Relaxed structures from a DFT study of interstitial O near the interface of amorphous Al2O3 on amorphous InGaZn4O7

They can include metastable forms and reference structures, such as a clean host or a free molecule. Learned potentials proposed many of the starting structures, and made any amorphous part.

A periodic cell (Al104Ga22In22O311Zn88, charge -1, net moment 1 μB), relaxed in HSE06:
547
Lattice="11 11 0 -11 11 0 0 0 25.5228" pbc="T T T"
Zn 0.713 1.435 0.115
Zn 3.321 4.411 0.147
Zn 3.607 15.308 0.078
Zn 2.444 17.812 0.133
O -2.434 7.771 0.173
Zn 0.557 12.362 0.176
O 5.546 14.845 0.158
O -2.439 18.704 0.238
Zn 5.068 8.653 0.322
Al -0.405 15.605 0.274
Al -0.377 4.641 0.356
Zn 2.17 7.045 0.432
Zn -0.503 7.944 0.433
Zn -5.908 8.83 0.38
Ga -4.424 11.563 0.406
O -5.654 15.295 0.401
O -3.927 9.788 0.545
Ga 6.643 11.473 0.486
Zn -0.443 18.834 0.468
O 6.982 9.697 0.553
In -3.46 5.871 0.668
O -7.842 8.782 0.729
O 3.194 8.869 0.781
In -3.522 16.759 0.835
O 5.945 7.2 1.365
O -5.017 7.27 1.395
Zn -2.404 13.23 1.441
Zn 8.66 13.279 1.372
O 2.997 16.583 1.441
O 2.893 5.672 1.505
O -7.076 12.784 1.547
O 3.965 12.863 1.652
O -0.496 1.563 1.766
O -0.562 12.554 1.849
O -3.197 3.952 2.048
O -0.175 4.508 2.139
O 0.84 7.652 2.119
In -3.275 8.495 2.086
In 7.724 8.451 2.111
O -4.189 12.344 2.072
O 6.893 12.331 2.091
O -3.276 14.905 2.096
O -0.244 15.521 2.094
O 0.765 18.592 2.158
Zn -6.539 6.546 2.348
In -5.374 14.136 2.272
In 5.763 14.18 2.251
Zn 4.442 6.505 2.38
Zn -8.68 8.837 2.524
Zn 1.31 16.72 2.482
Zn 1.289 5.743 2.637
O -2.411 6.601 2.562
Zn 2.382 8.928 2.628
Zn 10.682 10.883 2.693
O -2.586 17.539 2.655
Zn -0.293 10.908 2.805
Ga -7.939 11.946 2.922
O -1.483 20.349 2.949
O -1.483 9.377 2.957
O -9.334 10.663 2.951
Ga 3.058 11.991 3.019
Zn 0.336 2.785 3.145
O 1.68 10.705 3.058
Zn 0.322 13.84 3.114
O 4.85 4.871 3.334
O 4.904 15.887 3.273
In -2.063 4.828 3.619
Zn -0.534 7.731 3.565
O -7.238 7.916 3.6
O 3.792 7.918 3.632
O -4.067 9.579 3.644
O 6.948 9.59 3.638
Zn -0.503 18.734 3.633
O 2.195 2.431 3.738
In -2.087 15.784 3.653
O -6.636 11.004 3.808
O 4.388 11.041 3.839
Zn -4.715 11.607 3.813
Zn 6.309 11.64 3.846
O 2.179 13.486 3.751
O 5.585 13.545 4.336
Zn 5.296 8.924 4.446
Zn -5.759 8.953 4.416
O -5.525 13.511 4.372
O 1.928 16.482 4.403
O 1.942 5.465 4.479
In 3.421 3.844 4.644
Ga -2.38 10.013 4.597
Ga 8.648 10.02 4.585
In 3.432 14.911 4.57
O -0.788 3.39 4.686
O 10.279 11.184 4.724
O -0.78 14.398 4.692
Zn -5.23 5.722 4.809
O -0.737 11.153 4.804
Zn -5.238 16.702 4.843
O 0.922 8.392 4.886
O 0.925 19.427 4.925
O -1.042 6.311 5.013
Zn -9.928 10.388 5.003
O -1.066 17.314 5.013
Zn 2.607 7.314 5.09
Zn 2.593 18.318 5.064
Zn 1.03 10.342 5.158
O -3.413 5.019 5.277
O -3.353 11.432 5.341
O -3.429 15.98 5.316
O 7.68 11.423 5.361
O -4.66 7.37 5.559
O 6.359 7.357 5.566
In 0.367 4.827 5.748
Zn -6.775 11.492 5.685
Zn 4.243 11.464 5.724
In 0.385 15.853 5.724
O -2.079 8.628 5.774
O -2.06 19.642 5.779
Ga -2.882 6.864 5.896
Zn -1.592 12.539 5.942
Zn 9.421 12.551 5.914
Ga -2.86 17.858 5.894
O 4.63 15.642 6.05
O 4.624 4.631 6.096
O -5.952 9.749 6.181
O 5.085 9.738 6.194
O -8.63 11.198 6.188
O 2.391 11.22 6.223
In -4.579 14.206 6.186
In 6.443 14.222 6.166
In -0.264 7.947 6.607
In -0.252 18.991 6.644
O 1.785 3.562 6.672
O 1.783 14.594 6.676
O 3.242 18.71 6.841
O 3.243 7.728 6.862
Zn -4.406 10.813 6.891
Zn 6.625 10.808 6.906
Zn 1.498 1.637 7.037
O -5.667 12.456 7.01
O 5.363 12.458 7.01
Zn 1.504 12.674 7.03
O 8.187 13.464 7.139
Zn -5.696 8.129 7.207
Zn 5.321 8.129 7.232
O -2.832 13.439 7.153
O 0.549 6.159 7.424
Zn -8.242 9.583 7.431
O 0.55 17.173 7.412
Zn 2.752 9.585 7.466
O -0.318 1.444 7.601
O 0.74 9.433 7.556
O -0.308 12.471 7.611
O -2.27 6.916 7.723
O -2.271 17.917 7.729
O 0.776 20.37 7.696
Zn 4.672 16.135 7.937
Zn 4.677 5.117 7.978
Zn 2.313 6.79 8.247
O -4.755 15.039 8.201
O 6.242 15.053 8.169
Zn 2.305 17.812 8.249
O -4.248 9.672 8.441
Zn -1.304 2.853 8.547
Ga 1.961 3.823 8.525
O -5.401 6.766 8.529
O 5.598 6.756 8.544
O 6.756 9.657 8.453
Ga 1.964 14.843 8.525
Zn -6.775 12.177 8.579
Zn 4.233 12.191 8.573
Zn -1.307 13.864 8.552
Zn 0.036 10.835 8.66
Zn 0.038 21.831 8.678
Zn -3.7 5.636 8.824
Zn -4.01 13.368 8.811
Zn 6.991 13.385 8.795
Zn -3.694 16.63 8.825
O -7.175 10.297 8.92
O 3.834 10.308 8.93
O -8.458 13.108 8.896
O 2.554 13.128 8.898
Zn -0.759 5.723 8.962
Zn -0.751 16.727 8.952
O 3.102 5.114 9.114
In -2.692 8.529 9.116
In 8.317 8.519 9.132
O 3.118 16.124 9.104
O -2.222 4.473 9.342
O -2.214 15.476 9.349
O 0.386 4.002 9.419
O 0.395 15.021 9.43
O -1.504 10.126 9.705
O 9.487 10.127 9.717
O 2.386 7.722 9.88
O -5.324 12.41 9.935
O 5.685 12.418 9.927
O 2.418 18.694 9.909
Zn 5.697 10.249 10.096
Zn -5.302 10.253 10.095
O 8.556 13.047 10.085
O -2.442 13.051 10.088
O -0.528 7.111 10.286
O -9.834 10.974 10.291
O 1.174 10.969 10.269
O -0.53 18.111 10.284
O -3.46 7.109 10.406
Zn -5.48 7.288 10.391
Zn 5.531 7.278 10.407
O -3.458 18.101 10.418
In -8.157 9.611 10.685
In 2.849 9.614 10.697
Ga -2.434 11.378 10.829
Ga 8.552 11.377 10.833
In -8.851 12.692 10.991
In 2.15 12.696 10.981
Ga -2.575 3.685 11.109
Ga 1.108 7.256 11.079
Ga -2.58 14.684 11.117
Ga 1.105 18.257 11.079
Zn 3.474 5.104 11.235
O 4.764 8.845 11.248
O -6.232 8.855 11.244
Zn 3.475 16.116 11.217
Zn 0.405 4.401 11.385
Zn -0.218 9.968 11.405
O -3.829 10.406 11.38
O 7.159 10.404 11.391
Ga -5.599 13.472 11.401
Ga 5.406 13.475 11.395
O -4.396 14.893 11.375
O 6.609 14.895 11.362
Zn 0.404 15.407 11.392
Zn -0.227 20.965 11.41
O -7.301 14.181 11.487
O 3.708 14.189 11.499
Zn -2.013 6.967 11.72
Zn -2.009 17.955 11.728
O -1.401 4.935 11.847
O -7.51 11.313 11.818
O 3.489 11.32 11.821
O -6.05 6.152 11.944
O -1.405 15.934 11.858
O 4.949 6.141 11.953
O 1.203 8.812 12.047
O 1.196 19.812 12.046
O 1.714 5.76 12.066
O 1.713 16.766 12.071
O 0.725 2.658 12.157
O -1.203 11.434 12.172
O 9.778 11.422 12.184
O 0.733 13.663 12.157
O -1.591 8.661 12.652
O -1.593 19.647 12.659
Zn -4.526 5.309 12.778
Zn -4.531 16.297 12.801
O -2.528 2.649 12.905
O -2.54 13.635 12.902
Zn -6.263 7.863 12.979
Zn 4.734 7.851 12.985
Zn -3.252 9.596 13.03
Zn 7.746 9.58 13.034
Ga -0.808 1.969 13.121
O -5.376 12.638 13.143
O 5.637 12.637 13.137
Ga -0.808 12.982 13.126
Al -6.886 11.54 13.419
Al 4.122 11.539 13.422
O -2.992 6.249 13.611
O -3.001 17.239 13.633
Zn 0.024 8.579 13.696
Zn 0.027 19.582 13.7
Zn -1.326 5.292 13.799
Zn -1.328 16.296 13.813
O 3.015 7.535 13.896
O 3.017 18.553 13.894
Al 2.018 6.071 14.048
Al 2.021 17.085 14.033
O -4.65 8.343 14.105
O 6.336 8.319 14.118
Ga -3.883 13.416 14.13
Ga 7.122 13.426 14.123
Zn 1.573 13.705 14.145
Zn -6.686 14.243 14.117
Zn 4.321 14.259 14.079
Zn 1.56 2.712 14.157
O 0.239 6.679 14.245
O 2.745 15.445 14.231
O 2.744 4.435 14.253
O -6.767 10.002 14.35
O 4.228 9.993 14.345
O -7.827 12.666 14.277
O 3.193 12.672 14.282
O 6.197 15.075 14.335
O 0.235 17.68 14.252
O 0.186 1.265 14.437
O -0.425 3.764 14.403
O 0.202 12.255 14.42
O -0.453 14.742 14.393
O -4.817 15.061 14.361
O 7.221 10.618 14.628
O -3.78 10.656 14.618
O 1.241 9.632 14.836
O 1.242 20.643 14.835
Al -3.421 7.33 14.969
Al -8.141 8.94 14.959
Al 2.858 8.926 14.955
Al -3.436 18.318 14.992
Al -5.203 9.78 15.259
Al 5.787 9.758 15.267
Al -10.625 11.012 15.564
Al 0.374 11.006 15.553
O -1.951 7.845 15.84
O -3.207 12.894 15.787
O 7.794 12.878 15.777
O -1.981 18.85 15.872
O 4.356 5.684 16.04
O 1.831 6.005 16.005
O -1.279 10.436 15.966
O 9.726 10.435 15.978
Al -2.868 11.191 15.996
Al 8.127 11.171 15.998
O 4.363 16.709 15.994
O 1.85 17.027 15.992
Al -0.218 3.794 16.121
Al 0.205 6.72 16.068
Al -0.231 14.775 16.111
Al 2.983 15.45 16.133
Al -5.101 15.762 16.081
Al 5.906 15.787 16.05
Al 0.217 17.714 16.078
Al 2.967 4.436 16.171
O -4.166 6.385 16.228
O -6.412 14.232 16.193
O 1.51 14.268 16.244
O 4.612 14.25 16.159
O 1.507 3.255 16.283
O -4.161 17.354 16.254
O -0.887 5.435 16.594
O 3.178 8.425 16.599
O -7.823 8.455 16.611
O -5.663 11.175 16.573
O 5.35 11.163 16.557
O -0.891 16.426 16.58
O -4.631 8.912 16.695
O 6.316 8.873 16.712
O -3.595 4.164 16.959
Al -1.258 8.975 16.968
O 0.936 11.533 17.047
O -3.61 15.139 16.994
Al -1.26 19.975 16.984
O 0.34 8.199 17.077
O -10.057 11.531 17.061
Al 4.867 12.786 17.114
O 0.342 19.203 17.079
O -1.146 2.887 17.234
Al -6.16 12.78 17.163
O -1.136 13.86 17.236
Al 3.513 6.486 17.431
Al 3.51 17.513 17.389
Al -2.45 5.375 17.531
Al 1.645 12.997 17.503
Al 7.972 13.552 17.519
Al -2.464 16.37 17.523
Al 1.631 1.994 17.555
Al -3.035 13.532 17.556
O -3.258 11.024 17.739
O 7.741 10.956 17.734
Al 6.421 7.444 17.818
Al -4.562 7.469 17.786
Al 1.93 8.668 17.848
O 3.306 12.525 17.919
O 3.094 15.746 17.904
Al 1.926 19.691 17.869
O 3.063 4.728 17.956
Al 6.076 10.227 17.985
Al -4.91 10.251 17.983
O -7.711 12.527 17.997
O 6.194 13.335 18.21
O -4.841 13.337 18.267
O -5.97 6.586 18.419
O 5.025 6.547 18.461
O -3.209 6.603 18.563
O 2.429 7.209 18.636
O -3.231 17.568 18.588
O 2.407 18.2 18.61
O -1.51 9.438 18.665
O -1.486 20.427 18.689
O 1.083 2.939 18.939
O -8.795 10.066 18.912
O 2.227 10.053 18.854
O 1.128 13.942 18.888
Al -0.808 3.069 19.09
O -1.837 4.568 19.078
O -4.964 8.825 19.073
O 6.006 8.807 19.096
O -2.191 12.901 19.097
O 8.807 12.873 19.059
Al -0.769 14.07 19.088
O -1.815 15.559 19.058
Al 8.94 11.118 19.242
O -5.913 11.109 19.338
Al -2.049 11.142 19.255
O 5.094 11.123 19.319
Al -7.672 11.354 19.338
Al 3.337 11.363 19.259
Al 2.56 15.173 19.443
Al 2.498 4.193 19.514
Al 5.749 14.081 19.736
Al -5.302 14.07 19.79
O -4.521 4.676 20.026
Al -5.762 5.928 20.048
Al -0.975 8.504 20.049
O 3.955 14.084 20.047
O 1.125 5.317 20.064
Al -2.807 5.625 20.143
Al 5.199 5.912 20.099
O 0.751 8.432 20.148
O -7.108 14.081 20.142
O -4.556 15.655 20.103
O 1.21 16.254 20.072
Al -2.772 16.583 20.143
Al -0.965 19.496 20.082
O 0.76 19.415 20.21
Al 2.039 6.972 20.343
O 10.693 11.244 20.302
O -0.33 11.258 20.27
Al 2.088 17.929 20.325
O -1.623 6.982 20.443
Al 1.182 10.171 20.433
O -1.64 17.976 20.441
Al -9.794 10.152 20.52
O 3.57 5.565 20.642
Al -5.908 8.614 20.552
Al 5.066 8.631 20.582
O -3.247 10.815 20.563
O 7.76 10.812 20.563
O 3.635 16.558 20.608
O 2.451 11.446 20.797
O -0.515 3.041 20.928
O -7.628 8.295 20.919
Al -4.9 11.316 20.87
O -8.491 11.405 20.93
Al 6.106 11.354 20.863
O -0.406 14.026 20.902
O 3.347 8.313 20.989
O -5.07 7.139 21.158
O 5.876 7.139 21.206
O -5.21 13.005 21.206
O 5.871 13.06 21.159
Al 0.52 4.381 21.395
Al 0.7 15.281 21.416
O -1.472 9.184 21.618
Al -0.279 1.447 21.67
O -5.684 9.954 21.659
O 5.31 9.986 21.654
Al -0.286 12.452 21.677
O -1.52 20.141 21.653
Al 4.142 13.674 21.849
Al -6.861 13.58 21.894
O 2.119 3.78 22.027
O -2.609 5.549 22.005
O 2.388 14.679 22.04
O -2.485 16.454 21.985
O 1.846 6.656 22.139
O 1.932 17.61 22.11
Al -1.935 7.297 22.164
Al -2.584 10.476 22.227
Al 8.415 10.481 22.231
Al -1.912 18.231 22.175
O -10.084 10.089 22.446
O 0.959 10.092 22.367
Al 3.244 5.316 22.512
O -1.803 12.133 22.499
O 9.229 12.103 22.532
Al 3.387 16.326 22.502
Al 2.326 11.364 22.595
Al -7.965 8.032 22.692
Al 3.01 8.051 22.76
Al -8.713 11.328 22.785
O 3.947 12.154 22.791
O 4.791 15.078 22.798
O 0.996 1.677 22.931
O 1.031 12.654 22.924
O -6.439 15.03 22.857
O -0.222 4.815 22.959
O -3.312 7.921 22.999
O -4.162 11.257 23.046
O 6.839 11.314 22.992
O -7.122 12.209 23.034
O 0.227 15.686 23.032
O -6.712 6.826 23.116
Al 5.981 7.122 23.073
Al -4.956 7.184 23.073
O 7.695 7.698 23.118
O 4.223 6.778 23.183
O -0.535 7.5 23.248
O -0.507 18.439 23.227
Al -2.054 4.608 23.353
Al -0.363 9.31 23.362
O -7.689 9.74 23.401
Al -5.898 10.384 23.409
Al 5.064 10.574 23.363
O -3.664 14.275 23.414
O 7.592 14.372 23.401
Al -0.39 20.252 23.414
O 3.278 9.831 23.48
Al 7.898 12.651 23.541
Al -2.845 15.815 23.532
Al -3.11 12.632 23.574
Al 0.878 17.311 23.604
Al 0.831 6.379 23.665
Al 1.499 3.346 23.752
Al 1.554 14.394 23.771
O -1.997 9.936 23.873
O 8.936 9.872 23.887
O 5.798 8.8 24.045
Al 6.076 15.195 23.999
O -4.422 16.598 24.042
O 2.207 5.12 24.079
O -5.179 8.773 24.085
Al -5.224 14.914 24.145
O 2.466 16.154 24.129
O 1.953 18.845 24.144
O -4.426 5.852 24.209
O 1.963 7.864 24.227
Al -3.276 8.899 24.546
Al 7.708 8.796 24.571
O 2.937 13.737 24.75
O 2.748 2.793 24.894
Al -8.88 9.508 24.934
Al 2.127 9.578 24.984
O -5.552 13.329 25.005
O 0.227 3.216 25.067
O -1.965 4.82 25.125
O 0.312 9.528 25.073
O -8.801 11.32 25.086
O 5.04 11.385 25.072
O -2.048 15.806 25.123
O 0.299 20.452 25.112
O -6.051 10.99 25.159
Al -7.225 12.409 25.231
O 0.373 14.179 25.169
O -2.886 12.405 25.28
O 8.011 12.447 25.259
O 0.32 6.189 25.436
O 0.387 17.119 25.396
O 2.165 11.32 25.47
Al 3.605 12.354 25.507
